Relaxed point defects in TiCa2O4 (Pbca)

Each is one defect in a periodic cell, named by the atoms that it adds and removes. Nearby atoms may have rearranged, and its site needn't be the most stable one. Unless it was free, the lattice is the bulk crystal's, which may come from another functional.

O in place of one Ti atom (Ca32O65Ti15, charge -1, atomic moments summing to 0.9 μB), loosely relaxed in r2SCAN:
112
Lattice="-10.8347 0 0 0 0 11.883 -5.4174 10.7805 0" pbc="T T T"
Ti -10.85 5.301 0.038
Ti -13.541 8.047 0.041
Ti -8.229 8.053 0.024
O -9.218 4.341 0.117
Ti -5.402 5.387 0.063
Ti -10.874 10.777 0.134
O -4.349 1.597 0.197
O -9.63 1.659 0.183
O -3.846 4.324 0.205
O -4.295 6.998 0.215
O -9.235 9.739 0.215
O -14.507 9.611 0.271
O -9.652 6.989 0.387
Ca -2.4 0.101 1.742
Ca -5.305 8.587 1.738
Ca -8.371 0.339 1.77
Ca -10.969 2.528 1.781
Ca -5.542 2.829 1.766
Ca -8.031 5.325 1.771
Ca -13.446 5.452 1.797
Ca -10.996 8.219 1.809
O -7.596 8.406 1.829
O -2.468 2.645 1.952
O -7.878 2.786 1.994
O -11.1 5.248 1.955
O -5.707 5.254 1.969
O -13.26 7.878 1.995
O -11.239 10.687 1.987
O -0.173 0.085 2.205
O -5.168 2.613 4.017
O -2.997 5.227 4.024
O -8.41 5.326 4.011
O -10.484 7.974 3.99
O -5.108 8.014 3.977
O -13.8 10.748 4.043
O -8.47 10.76 4.002
O -10.525 2.662 4.078
Ca -8.134 8.289 4.084
Ca -5.414 0.185 4.176
Ca -2.819 2.787 4.185
Ca -8.171 2.875 4.22
Ca -10.743 5.452 4.173
Ca -5.343 5.532 4.16
Ca -13.603 8.266 4.18
Ca -10.723 0.159 4.319
O -6.562 4.269 5.736
O -12.413 6.945 5.697
O -7.007 6.975 5.684
O -11.992 9.612 5.727
O -6.61 9.612 5.723
O -6.976 1.547 5.776
O -1.54 1.525 5.774
O -11.974 4.243 5.805
Ti -13.53 5.381 5.946
Ti -10.811 8.047 5.919
Ti -5.425 8.052 5.9
Ti -8.166 10.779 5.911
Ti -10.819 2.704 5.997
Ti -5.43 2.708 5.982
Ti -8.118 5.419 5.976
Ti -13.525 10.771 5.97
O -4.284 6.516 6.124
O -14.731 9.246 6.134
O -9.277 9.205 6.128
O -4.282 1.137 6.18
O -9.258 3.842 6.226
O -3.856 3.819 6.188
O -9.725 6.487 6.173
O -9.663 1.152 6.251
Ca -5.556 10.563 7.617
Ca -8.092 2.481 7.729
Ca -2.642 2.534 7.724
Ca -5.451 5.221 7.711
Ca -13.458 7.966 7.685
Ca -8.053 8.007 7.746
Ca -10.902 10.585 7.712
Ca -10.895 5.227 7.773
O -7.825 0.002 7.917
O -2.453 0.027 7.906
O -5.754 2.794 7.889
O -13.261 5.5 7.891
O -7.786 5.566 7.885
O -11.119 8.149 7.87
O -5.696 8.14 7.859
O -11.137 2.739 7.964
O -15.768 10.771 9.836
O -5.321 0.1 9.943
O -8.369 2.791 9.912
O -3.108 2.812 9.904
O -5.13 5.46 9.925
O -13.748 8.108 9.931
O -10.503 5.557 9.965
Ca -5.222 7.734 10.031
O -8.52 8.165 9.992
Ca -5.435 2.569 10.138
Ca -2.772 5.21 10.134
Ca -8.15 5.277 10.12
Ca -10.85 7.875 10.123
Ca -8.419 10.748 10.125
Ca -10.8 2.407 10.23
Ca -13.379 10.554 10.203
O -6.504 9.45 10.834
O -5.47 10.381 11.068
O -1.693 1.21 11.592
O -11.971 3.826 11.648
O -6.564 3.918 11.681
O -12.355 6.5 11.706
O -6.947 6.651 11.684
O -11.915 9.174 11.71
O -6.979 1.185 11.782
Ti -8.187 2.695 11.838
Ti -2.749 2.645 11.875

O in place of one Ti atom (Ca32O65Ti15, charge -3, atomic moments summing to 0.9 μB), loosely relaxed in r2SCAN:
112
Lattice="-10.8347 0 0 0 0 11.883 -5.4174 10.7805 0" pbc="T T T"
Ti -8.113 2.718 0.028
Ti -5.437 5.457 0.043
O -4.244 1.596 0.113
Ti -10.84 5.309 0.055
Ti -8.091 8.009 0.087
O -9.172 4.283 0.153
Ti -13.529 8.109 0.165
O -9.495 1.578 0.25
O -3.758 4.403 0.274
O -9.744 6.878 0.342
O -4.3 7.024 0.342
O -14.547 9.59 0.323
O -9.281 9.589 0.262
Ca -2.656 0.198 1.735
Ca -8.086 0.261 1.724
Ca -11.001 2.489 1.727
Ca -5.479 8.748 1.657
Ca -5.412 2.839 1.759
Ca -13.427 5.547 1.849
Ca -8.057 5.454 1.805
Ca -10.806 8.298 1.793
O -2.523 2.619 1.888
O -7.729 2.688 1.984
O -11.128 5.06 1.973
O -5.711 5.2 1.973
O -7.811 7.99 1.995
O -11.069 10.778 1.962
O -13.091 7.929 2.05
O -0.485 0.159 2.242
O -5.053 2.614 4.047
O -8.427 5.231 4.028
O -3.015 5.208 4.049
O -10.458 7.886 3.997
O -5.088 8.047 3.971
O -13.774 10.75 3.998
O -8.542 10.738 4.018
O -10.565 2.629 4.063
Ca -5.348 5.594 4.129
Ca -5.432 0.241 4.181
Ca -8.204 2.812 4.183
Ca -2.732 2.813 4.183
Ca -10.746 5.424 4.16
Ca -13.608 8.306 4.183
Ca -8.141 8.265 4.166
Ca -10.698 0.148 4.282
O -6.955 1.565 5.722
O -6.5 4.277 5.714
O -12.419 6.943 5.67
O -6.992 6.933 5.68
O -11.965 9.594 5.691
O -6.617 9.594 5.652
O -1.548 1.505 5.809
O -11.952 4.254 5.789
Ti -8.095 5.357 5.95
Ti -10.815 8.003 5.892
Ti -5.423 8.062 5.933
Ti -8.176 10.749 5.906
Ti -10.824 2.697 6.003
Ti -5.383 2.717 5.988
Ti -2.704 5.376 5.981
Ti -13.479 10.779 6.005
O -4.293 6.498 6.135
O -9.281 9.16 6.127
O -4.288 1.113 6.228
O -9.619 1.158 6.226
O -9.242 3.8 6.196
O -9.696 6.453 6.189
O -14.706 9.251 6.154
O -3.777 3.775 6.284
Ca -5.571 10.611 7.593
Ca -8.065 2.502 7.72
Ca -8.089 7.872 7.714
Ca -13.421 7.999 7.716
Ca -10.785 10.471 7.729
Ca -2.631 2.405 7.844
Ca -10.906 5.202 7.79
Ca -5.441 5.25 7.795
O -5.741 8.134 7.839
O -7.678 0.008 7.879
O -11.135 2.753 7.932
O -5.775 2.813 7.878
O -7.787 5.45 7.876
O -13.226 5.599 7.885
O -11.1 8.101 7.87
O -7.924 10.695 7.872
O -15.788 10.646 9.606
O -8.287 2.718 9.918
O -3.432 3.269 9.855
O -8.502 7.945 9.939
O -10.486 10.761 9.937
O -10.554 5.513 9.97
O -5.12 5.692 9.981
O -13.69 8.068 9.982
Ca -5.579 2.387 10.092
Ca -8.213 5.304 10.123
Ca -2.807 5.54 10.131
Ca -5.202 8.281 10.144
Ca -8.131 10.277 10.134
O -2.036 1.623 10.246
Ca -10.633 2.117 10.195
Ca -10.823 7.852 10.179
Ca -13.681 10.606 10.224
O -1.592 1.097 11.523
O -11.926 3.694 11.6
O -6.412 3.818 11.643
O -6.693 9.108 11.626
O -6.902 1.123 11.672
O -11.913 9.19 11.748
Ti -2.801 2.864 11.808
O -12.376 6.442 11.79
O -7.067 6.404 11.783
Ti -10.801 10.752 11.876

O in place of one Ti atom (Ca32O65Ti15, charge -5, atomic moments summing to 0.9 μB), loosely relaxed in r2SCAN:
112
Lattice="-10.8347 0 0 0 0 11.883 -5.4174 10.7805 0" pbc="T T T"
Ti -5.459 0.038 0.028
O -11.98 9.197 -0.001
O -4.35 1.607 0.101
O -3.897 4.332 0.094
O -9.224 4.359 0.055
O -9.606 1.67 0.236
O -9.333 9.701 0.208
O -9.807 6.958 0.303
O -4.282 6.999 0.382
Ti -13.528 8.121 0.467
Ca -2.545 0.231 1.625
Ca -8.29 0.317 1.634
Ca -5.493 8.777 1.597
Ca -11.052 2.554 1.721
Ca -5.477 2.881 1.678
Ca -13.407 5.215 1.733
Ca -8.091 5.396 1.749
Ca -10.618 8.424 1.838
O -2.567 2.704 1.916
O -7.811 2.835 1.918
O -11.064 4.988 1.923
O -5.759 5.193 1.928
O -7.938 8.193 1.931
O -5.737 0.091 1.951
O -0.402 0.171 2.24
O -12.648 7.385 2.189
O -14.021 8.928 2.181
O -5.342 7.927 3.943
O -3.17 0.053 3.971
O -8.329 0.389 4.005
O -5.193 2.733 4.011
O -8.425 5.3 4.035
O -3.06 5.27 3.999
O -10.329 7.885 4.015
Ca -5.508 0.374 4.128
O -10.536 2.676 4.059
Ca -8.176 2.816 4.143
Ca -10.792 5.497 4.083
Ca -5.407 5.496 4.084
Ca -13.806 7.927 4.119
Ca -8.055 8.286 4.119
Ca -2.862 2.785 4.156
Ca -10.665 0.197 4.274
O -12.401 6.949 5.64
O -11.98 9.635 5.554
O -6.646 9.654 5.614
O -1.552 1.535 5.737
O -11.968 4.282 5.742
Ti -2.802 0.012 5.843
O -6.944 1.625 5.806
O -6.533 4.356 5.765
O -7.061 6.984 5.772
Ti -10.828 8.046 5.84
Ti -5.5 8.074 5.884
O -14.744 9.296 5.925
Ti -13.499 10.77 5.874
Ti -10.832 2.703 5.971
Ti -5.472 2.789 6.03
Ti -8.177 5.396 5.966
Ti -2.709 5.363 5.953
O -4.276 6.58 6.077
O -9.28 9.225 6.119
O -9.653 1.191 6.247
O -4.292 1.202 6.173
O -9.253 3.824 6.237
O -3.822 3.833 6.195
O -9.752 6.472 6.202
Ca -5.612 10.638 7.546
Ca -13.452 8.033 7.612
Ca -8.134 2.424 7.733
Ca -2.671 2.487 7.711
Ca -8.135 7.952 7.739
Ca -10.821 10.526 7.683
Ca -10.924 5.19 7.78
Ca -5.529 5.425 7.767
O -13.261 5.558 7.836
O -11.12 8.195 7.797
O -5.726 8.195 7.809
O -13.12 10.755 7.777
O -2.524 0.04 7.874
O -11.204 2.769 7.913
O -5.784 2.914 7.904
O -7.842 5.553 7.899
O -15.722 10.723 9.507
O -3.216 2.914 9.804
O -13.58 8.042 9.793
O -8.424 2.786 9.871
O -10.605 5.617 9.922
O -5.172 5.783 9.946
O -8.618 8.078 9.922
O -10.666 10.777 9.906
Ca -5.495 2.491 10.104
Ca -8.241 5.359 10.113
Ca -2.854 5.54 10.104
Ca -13.561 10.503 10.116
Ca -8.213 10.49 10.147
Ca -10.765 2.03 10.201
Ca -11.012 7.94 10.155
Ca -5.056 8.423 10.18
O -1.737 1.202 11.486
O -11.989 3.786 11.549
O -6.53 3.895 11.547
O -6.733 9.189 11.543
O -7.005 1.172 11.63
Ti -2.738 2.72 11.63
Ti -8.192 2.762 11.802
O -12.462 6.463 11.752
O -7.112 6.485 11.789
O -14.644 9.542 11.85
Ti -10.871 5.39 11.876
Ti -5.432 5.485 11.868
Ti -8.126 8.076 11.859

O in place of one Ti atom (Ca32O65Ti15, charge +1, atomic moments summing to 0.8 μB), loosely relaxed in r2SCAN:
112
Lattice="-10.8347 0 0 0 0 11.883 -5.4174 10.7805 0" pbc="T T T"
Ti -2.742 2.796 0.022
O -3.783 4.275 0.061
O -4.188 6.908 0.138
Ti -13.554 8.149 0.084
Ti -8.253 8.089 0.074
O -4.255 1.596 0.249
O -9.207 4.35 0.175
O -9.686 6.981 0.215
O -9.237 9.694 0.216
O -9.618 1.635 0.292
O -14.585 9.596 0.271
O -5.976 10.641 0.399
Ca -8.091 0.252 1.719
Ca -5.484 8.03 1.725
Ca -3.036 0.312 1.841
Ca -10.845 2.92 1.763
Ca -5.555 2.889 1.759
Ca -8.019 5.467 1.797
Ca -13.491 5.564 1.771
Ca -10.935 8.209 1.791
O -6.116 10.607 1.826
O -2.377 2.626 1.911
O -11.109 5.284 1.929
O -5.605 5.366 1.91
O -7.831 7.95 1.949
O -7.825 2.761 1.979
O -13.227 7.926 1.99
O -11.062 10.733 1.965
O -10.593 2.559 3.986
O -5.106 2.651 4.001
O -8.45 5.298 4.011
O -2.95 5.282 4.009
O -10.561 7.996 4.006
O -5.13 8.001 3.956
O -13.864 10.735 3.951
O -8.481 10.712 4.006
Ca -10.778 0.152 4.178
Ca -5.435 0.178 4.211
Ca -8.222 2.825 4.197
Ca -2.733 2.882 4.188
Ca -5.297 5.47 4.176
Ca -10.816 5.553 4.169
Ca -13.611 8.24 4.182
Ca -8.198 8.235 4.167
O -6.976 1.536 5.747
O -6.578 4.24 5.745
O -6.999 6.935 5.73
O -12.414 6.953 5.748
O -12.027 9.624 5.738
O -6.587 9.629 5.656
O -1.574 1.529 5.754
O -11.976 4.235 5.758
Ti -8.147 0.004 5.932
Ti -8.15 5.39 5.929
Ti -10.828 8.071 5.949
Ti -5.431 8.062 5.899
Ti -8.174 10.775 5.919
Ti -10.846 2.69 5.954
Ti -5.406 2.714 5.961
Ti -13.528 5.402 5.985
O -9.703 1.125 6.102
O -4.279 6.516 6.122
O -14.734 9.24 6.104
O -9.282 9.201 6.129
O -4.294 1.128 6.166
O -9.288 3.81 6.16
O -3.849 3.828 6.174
O -9.721 6.505 6.16
Ca -5.554 10.611 7.548
Ca -8.067 2.548 7.723
Ca -2.629 2.509 7.735
Ca -10.864 5.186 7.741
Ca -5.529 5.286 7.688
Ca -13.458 8.039 7.682
Ca -8.059 7.959 7.729
Ca -10.945 10.643 7.704
O -7.9 0.045 7.898
O -2.442 0.001 7.858
O -11.11 2.688 7.903
O -5.694 2.768 7.911
O -13.229 5.46 7.899
O -7.873 5.463 7.89
O -11.107 8.212 7.887
O -5.704 8.159 7.85
O -15.865 10.672 9.728
O -5.174 0.093 9.945
O -8.434 2.744 9.94
O -5.119 5.513 9.887
O -10.514 5.565 9.937
O -13.724 8.098 9.929
O -2.804 2.378 10.022
O -8.348 8.214 9.995
Ca -5.348 2.548 10.139
Ca -8.184 5.319 10.124
Ca -2.798 5.561 10.109
Ca -10.826 7.935 10.111
Ca -5.25 8.109 10.09
Ca -8.272 10.639 10.066
Ca -10.8 2.289 10.164
Ca -13.598 10.642 10.205
O -11.898 3.747 11.628
O -6.531 3.912 11.642
O -1.476 0.871 11.685
O -6.928 1.201 11.716
O -12.327 6.52 11.721
O -6.876 6.693 11.67
O -11.931 9.238 11.715
O -6.445 9.367 11.745
Ti -10.863 5.359 11.842
Ti -5.451 5.443 11.785
Ti -5.455 0.025 11.878
Ti -8.215 2.721 11.858

Ca in place of one O atom (Ca33O63Ti16, charge +2), loosely relaxed in r2SCAN:
112
Lattice="-10.8347 0 0 0 0 11.883 -5.4174 10.7805 0" pbc="T T T"
O -6.954 1.088 0.044
Ti -2.728 2.737 0.048
O -4.219 1.534 0.13
O -9.394 4.129 0.129
Ti -5.449 5.368 0.063
O -9.609 6.877 0.076
O -3.88 4.22 0.195
O -4.223 6.904 0.21
O -14.627 9.683 0.253
Ca -5.54 2.759 1.737
Ca -11.084 3.26 1.737
Ca -8.135 5.531 1.724
Ca -13.485 5.636 1.726
Ca -5.508 8.252 1.732
Ca -12.958 10.246 1.744
Ca -2.724 0.05 1.758
Ca -10.762 8.023 1.764
O -2.461 2.674 1.947
O -11.085 5.505 1.919
O -7.963 8.09 1.878
O -10.741 10.574 1.937
O -7.933 2.773 1.99
O -5.748 5.273 1.951
O -13.183 7.981 1.958
O -5.757 10.663 1.977
Ca -9.444 1.205 2.518
O -10.462 2.653 3.865
O -13.829 10.569 3.863
O -5.199 2.536 3.971
O -3.049 5.401 3.957
O -8.369 5.486 3.998
O -10.51 8.033 4.044
O -5.303 8.087 4.005
O -8.238 10.64 4.042
Ca -5.2 0.021 4.197
Ca -2.85 2.812 4.169
Ca -7.999 3.129 4.219
Ca -10.733 5.614 4.205
Ca -5.422 5.599 4.17
Ca -13.686 8.111 4.192
Ca -8.157 8.151 4.189
Ca -5.713 10.616 4.285
O -12.018 4.207 5.629
O -7.058 1.569 5.719
O -1.568 1.561 5.681
O -6.57 4.26 5.701
O -12.021 9.65 5.704
Ti -10.82 2.66 5.832
O -12.367 6.909 5.762
O -6.952 6.918 5.837
Ti -8.164 0.013 5.854
Ti -5.446 2.688 5.919
Ti -2.716 5.371 5.871
O -9.779 1.067 5.969
Ti -8.136 5.434 6.031
Ti -10.862 8.124 5.984
Ti -5.405 8.066 6.026
O -6.643 9.561 5.991
Ti -2.73 0.016 6.058
O -4.283 1.145 6.134
O -3.896 3.831 6.084
O -9.295 3.865 6.058
O -4.251 6.538 6.11
O -14.712 9.212 6.093
O -9.663 6.581 6.237
O -9.33 9.291 6.203
Ca -2.567 2.661 7.649
Ca -10.948 5.221 7.632
Ca -8.129 2.589 7.709
Ca -5.452 5.213 7.677
Ca -13.53 7.943 7.696
Ca -7.992 8.038 7.674
Ca -11.046 10.731 7.664
O -7.997 0.096 7.82
O -11.018 2.759 7.804
Ca -5.369 10.683 7.762
O -2.358 0.191 7.925
O -5.753 2.737 7.853
O -7.819 5.33 7.904
O -13.3 5.358 7.851
O -5.596 8.105 7.937
O -11.211 8.245 7.899
O -10.533 5.4 9.847
O -5.247 0.148 9.886
O -2.935 2.715 9.899
O -5.166 5.378 9.93
O -8.309 7.936 9.864
O -13.903 8.218 9.923
O -10.472 0.271 10.007
O -8.431 2.505 10.007
Ca -8.149 0.002 10.128
Ca -2.828 0.181 10.095
Ca -10.816 2.647 10.087
Ca -5.306 2.674 10.075
Ca -2.821 5.192 10.092
Ca -8.179 5.411 10.11
Ca -5.414 7.785 10.115
Ca -10.687 8.062 10.075
O -12.377 6.575 11.531
O -6.475 9.177 11.628
O -1.478 1.208 11.726
O -6.56 3.782 11.683
O -12.064 3.938 11.654
Ti -10.863 5.465 11.704
O -6.925 6.535 11.727
O -11.93 9.204 11.711
Ti -5.379 0.012 11.804
Ti -0.025 0.007 11.834
Ti -13.581 8.096 11.753
Ti -8.085 8.131 11.799
O -9.206 9.644 11.802
Ti -8.133 2.717 11.872

Ca in place of one O atom (Ca33O63Ti16, charge +4), loosely relaxed in r2SCAN:
112
Lattice="-10.8347 0 0 0 0 11.883 -5.4174 10.7805 0" pbc="T T T"
O -11.932 3.879 0.001
Ti -8.138 8.043 0.015
Ti -2.774 2.744 0.058
O -9.134 4.336 0.054
Ti -5.332 5.49 0.108
O -9.661 6.973 0.111
O -14.733 9.66 0.07
O -4.351 1.691 0.224
O -9.321 9.653 0.167
O -4.301 6.983 0.321
O -3.686 4.412 0.434
Ca -2.598 0.084 1.73
Ca -13.125 5.883 1.714
Ca -10.83 8.28 1.747
O -0.091 0.101 1.849
Ca -6.04 2.193 1.785
O -8.272 2.49 1.842
Ca -10.86 2.626 1.779
O -5.972 4.746 1.764
Ca -8.243 5.562 1.777
Ca -5.47 8.448 1.753
Ca -13.575 10.674 1.808
O -10.886 5.497 1.925
O -7.856 8.042 1.941
O -13.236 8.201 1.875
O -11.169 10.673 1.908
O -2.399 2.5 2.009
Ca -4.064 3.898 2.672
O -5.174 2.365 3.84
O -3.151 5.597 3.779
O -10.732 2.501 4.033
O -8.317 5.27 3.987
O -10.531 8.079 3.987
O -5.252 8.168 3.963
O -13.851 10.694 4.046
O -8.202 10.728 3.995
Ca -5.716 5.825 4.145
Ca -10.789 0.031 4.229
Ca -8.349 2.726 4.182
Ca -10.676 5.525 4.181
Ca -13.704 8.19 4.185
Ca -8.144 8.309 4.194
Ca -10.68 10.738 4.188
Ca -2.455 2.302 4.285
O -12.015 4.244 5.618
O -6.964 1.573 5.729
O -3.77 3.736 5.69
O -6.485 4.255 5.695
Ti -2.774 5.334 5.72
O -12.393 6.88 5.686
O -7.003 6.946 5.705
Ti -5.413 2.686 5.79
O -12.014 9.609 5.786
Ti -10.87 8.055 5.91
O -6.602 9.569 5.883
Ti -8.111 0.015 5.975
O -1.472 1.43 6.034
Ti -10.825 2.7 6.013
Ti -8.131 5.378 5.954
O -4.303 6.516 5.991
Ti -5.427 8.082 6.034
O -4.223 1.116 6.069
O -9.264 3.823 6.101
O -9.674 6.51 6.126
O -9.325 9.218 6.128
Ti -8.148 10.721 6.096
O -9.642 1.192 6.171
O -14.736 9.251 6.228
Ca -11.064 5.335 7.625
Ca -5.533 10.737 7.639
Ca -7.902 2.674 7.688
Ca -2.814 2.732 7.657
Ca -5.42 5.288 7.702
Ca -13.517 7.844 7.651
Ca -8.072 7.928 7.669
Ca -10.878 10.638 7.68
O -5.417 2.825 7.765
O -2.685 5.328 7.775
O -7.774 5.409 7.84
O -7.784 0.198 7.913
O -11.187 2.923 7.877
O -5.682 7.89 7.909
O -11.151 8.041 7.875
O -7.948 10.722 7.958
O -16.097 10.593 9.842
O -5.09 0.178 9.922
O -10.645 5.396 9.893
O -13.935 7.984 9.904
O -8.319 8.099 9.932
Ca -5.385 2.604 10.017
Ca -11.205 2.733 10.045
O -2.878 2.939 10.015
O -7.787 3.054 9.991
Ca -8.182 5.394 10.039
Ca -2.795 5.336 10.105
Ca -10.747 7.898 10.078
Ca -5.43 8.133 10.11
Ca -8.178 10.556 10.126
Ca -13.65 10.675 10.064
O -5.274 5.058 10.178
O -9.797 1.64 11.534
O -12.053 9.328 11.478
O -1.596 1.184 11.634
O -12.323 6.634 11.625
Ti -0.075 0.015 11.741
O -6.976 1.254 11.724
Ti -5.411 0.001 11.774
Ti -8.335 2.631 11.751
Ti -10.785 5.359 11.831
O -6.944 6.498 11.755
Ti -13.523 8.162 11.762
O -6.639 9.297 11.754

Ca in place of one O atom (Ca33O63Ti16, charge +3, atomic moments summing to 0.5 μB), loosely relaxed in r2SCAN:
112
Lattice="-10.8347 0 0 0 0 11.883 -5.4174 10.7805 0" pbc="T T T"
Ti -2.724 2.728 0.045
O -6.988 1.082 0.055
O -4.235 1.548 0.114
O -9.401 4.109 0.144
Ti -5.42 5.394 0.067
O -9.62 6.88 0.079
O -3.877 4.238 0.193
O -4.239 6.944 0.226
O -14.607 9.759 0.274
Ca -8.133 5.538 1.731
Ca -13.485 5.641 1.736
Ca -2.739 0.049 1.767
Ca -5.505 2.768 1.752
Ca -11.108 3.274 1.763
Ca -10.759 8.01 1.781
Ca -5.536 8.24 1.753
Ca -12.919 10.237 1.784
O -2.481 2.664 1.942
O -5.746 5.263 1.942
O -11.087 5.508 1.922
O -7.962 8.097 1.866
O -10.716 10.579 1.929
O -5.76 10.663 1.946
O -7.932 2.738 1.967
O -13.182 7.985 1.95
Ca -9.449 1.184 2.521
O -10.455 2.639 3.855
O -13.843 10.568 3.861
O -5.203 2.537 3.97
O -3.048 5.403 3.955
O -8.361 5.483 3.993
O -10.511 8.033 4.045
O -5.319 8.09 4.007
O -8.227 10.632 4.043
Ca -5.186 0.014 4.205
Ca -2.853 2.807 4.177
Ca -7.997 3.123 4.216
Ca -10.725 5.614 4.219
Ca -5.422 5.594 4.176
Ca -13.694 8.11 4.201
Ca -8.16 8.146 4.198
Ca -5.713 10.607 4.291
O -12.021 4.2 5.627
O -7.06 1.567 5.721
O -1.565 1.557 5.682
O -6.574 4.255 5.701
O -12.026 9.648 5.697
Ti -10.816 2.655 5.828
O -12.366 6.906 5.764
O -6.952 6.913 5.847
Ti -8.164 0.013 5.859
Ti -5.446 2.688 5.918
Ti -2.714 5.372 5.869
O -9.782 1.063 5.967
O -9.3 3.863 6.045
Ti -8.134 5.431 6.032
Ti -10.863 8.125 5.985
Ti -5.405 8.065 6.034
O -6.646 9.558 6
Ti -2.727 0.019 6.061
O -4.279 1.149 6.128
O -3.901 3.835 6.081
O -4.25 6.54 6.107
O -14.717 9.212 6.093
O -9.658 6.583 6.239
O -9.335 9.296 6.201
Ca -2.563 2.668 7.637
Ca -10.946 5.219 7.626
Ca -8.128 2.597 7.707
Ca -5.45 5.213 7.672
Ca -13.533 7.944 7.695
Ca -7.996 8.047 7.67
Ca -11.042 10.735 7.655
O -7.999 0.095 7.815
O -11.01 2.754 7.802
O -13.299 5.354 7.847
Ca -16.204 10.69 7.762
O -2.358 0.192 7.928
O -5.753 2.736 7.851
O -7.825 5.304 7.905
O -5.596 8.103 7.94
O -11.216 8.249 7.898
O -5.261 0.158 9.89
O -2.929 2.716 9.899
O -10.543 5.39 9.858
O -5.154 5.382 9.941
O -8.318 7.904 9.866
O -13.907 8.236 9.941
O -10.448 0.282 10.026
O -8.438 2.479 10.03
Ca -2.837 0.205 10.085
Ca -10.824 2.655 10.073
Ca -5.293 2.689 10.053
Ca -2.803 5.188 10.081
Ca -8.18 5.42 10.102
Ca -5.412 7.771 10.1
Ca -10.702 8.051 10.062
Ca -13.54 10.768 10.106
O -12.38 6.584 11.536
O -6.491 9.189 11.589
O -1.461 1.217 11.728
O -6.578 3.812 11.662
O -12.069 3.938 11.663
Ti -10.863 5.456 11.711
O -6.921 6.539 11.731
O -11.936 9.217 11.712
Ti -5.376 0.009 11.8
Ti -13.569 8.106 11.763
Ti -8.113 8.113 11.792
O -9.203 9.646 11.783
Ti -5.466 10.718 11.818
Ti -8.065 2.737 11.867

Ca in place of one Ti atom (Ca33O64Ti15, charge -2), loosely relaxed in r2SCAN:
112
Lattice="-10.8347 0 0 0 0 11.883 -5.4174 10.7805 0" pbc="T T T"
Ti -5.415 0.001 -0.001
Ca 0 -0.001 0.004
Ti -8.107 2.734 0.027
Ti -5.412 5.416 0.008
Ti -13.511 8.09 0.093
O -4.354 1.611 0.195
O -9.21 4.317 0.183
O -3.859 4.324 0.216
O -9.761 6.931 0.189
O -4.286 7.001 0.224
O -9.26 9.658 0.218
O -14.453 9.622 0.345
O -9.61 1.745 0.372
Ca -2.693 0.213 1.776
Ca -8.02 0.284 1.778
Ca -10.978 2.873 1.798
Ca -5.395 2.933 1.772
Ca -13.451 5.5 1.768
Ca -8.055 5.517 1.778
Ca -10.812 8.257 1.765
Ca -5.568 8.273 1.77
O -2.486 2.656 1.945
O -7.92 7.955 1.944
O -7.704 2.718 1.989
O -11.107 5.236 1.96
O -5.699 5.378 1.967
O -13.119 7.866 1.989
O -11.11 10.708 1.957
O -5.934 10.56 2.19
O -10.527 2.625 4.022
O -5.101 2.647 4.02
O -8.44 5.285 4.012
O -3.01 5.276 4.008
O -10.508 7.973 4.002
O -5.091 7.972 3.996
O -13.786 10.734 3.997
O -8.53 10.735 4.026
Ca -13.592 8.269 4.148
Ca -10.725 0.146 4.217
Ca -5.418 0.221 4.174
Ca -2.772 2.847 4.186
Ca -8.177 2.867 4.183
Ca -10.772 5.543 4.168
Ca -5.339 5.546 4.174
Ca -8.182 8.282 4.16
O -1.548 1.533 5.739
O -6.965 1.57 5.715
O -11.974 4.255 5.722
O -6.556 4.267 5.721
O -6.987 6.949 5.69
O -12.41 6.952 5.69
O -11.973 9.631 5.694
O -6.604 9.616 5.676
Ti -2.734 0 5.918
Ti -13.542 5.391 5.942
Ti -8.127 5.391 5.939
Ti -10.833 8.072 5.919
Ti -5.424 8.081 5.922
Ti -8.101 0.001 5.964
Ti -10.828 2.7 5.959
Ti -5.418 2.711 5.964
O -14.704 9.248 6.142
O -9.647 1.165 6.205
O -4.278 1.152 6.188
O -9.266 3.832 6.192
O -3.841 3.831 6.191
O -9.696 6.515 6.162
O -4.276 6.525 6.161
O -9.286 9.212 6.167
Ca -8.069 2.503 7.722
Ca -2.659 2.514 7.734
Ca -10.909 5.233 7.708
Ca -5.482 5.241 7.715
Ca -13.477 7.936 7.696
Ca -8.075 7.912 7.7
Ca -10.834 10.563 7.708
Ca -5.526 10.637 7.664
O -7.723 0.048 7.857
O -2.465 0.049 7.885
O -11.16 2.807 7.887
O -5.743 2.81 7.881
O -13.238 5.506 7.874
O -7.813 5.494 7.87
O -11.15 8.139 7.863
O -5.725 8.156 7.859
O -10.324 0.209 9.695
O -5.139 0.073 9.925
O -8.337 2.823 9.94
O -3.131 2.918 9.893
O -10.553 5.405 9.915
O -5.144 5.548 9.922
O -13.761 8.129 9.936
O -8.547 8.066 9.893
Ca -10.689 2.497 10.113
Ca -5.436 2.523 10.117
Ca -8.197 5.264 10.105
Ca -2.8 5.283 10.114
Ca -10.857 7.849 10.11
Ca -5.269 7.914 10.083
Ca -8.226 10.498 10.104
Ca -13.562 10.572 10.107
O -1.794 1.162 11.535
O -6.641 9.034 11.512
O -6.989 1.124 11.664
O -11.966 3.783 11.658
O -6.492 3.852 11.69
O -12.394 6.457 11.665
O -7.043 6.463 11.7
O -11.895 9.171 11.688
Ti -2.738 2.692 11.79
Ti -10.839 5.368 11.871
Ti -8.145 8.045 11.854
